Relaxed surfaces of CoSbTe (P21/c)

Miller indices refer to the conventional cell with roughly a = 6.5 Å, b = 6.2 Å, c = 6.5 Å, beta = 107.4°. A slab's termination, or an adsorbate's site, needn't be the most stable one. Unless it was free, the lattice is the bulk crystal's, which may come from another functional.

A (100) slab with Cl added as an adsorbate (ClCo8Sb8Te8), relaxed in RPBE with the first 12 atoms held:
25
Lattice="6.2965 0 0 0 6.5843 0 0 0 25.0862" pbc="T T F"
Te 4.026 2.312 5.983
Te 5.419 5.604 5.983
Co 3.221 0.041 6.752
Co 6.223 3.333 6.752
Sb 0.893 1.001 7.231
Sb 2.255 4.294 7.231
Sb 4.081 0.107 9.055
Sb 5.364 3.399 9.055
Co 0.01 1.124 9.743
Co 3.139 4.416 9.743
Te 2.298 2.058 10.383
Te 0.85 5.35 10.383
Te 5.452 1.26 12.208
Te 4.009 4.533 12.209
Co 3.148 2.176 12.829
Co 6.292 5.464 12.818
Sb 2.206 6.475 13.526
Sb 0.929 3.185 13.618
Sb 4.061 2.253 15.333
Sb 5.456 5.595 15.313
Co 3.112 6.5 15.798
Co 0.062 3.241 15.978
Te 2.348 4.239 16.591
Te 0.95 0.887 16.663
Cl 5.519 3.638 18.061
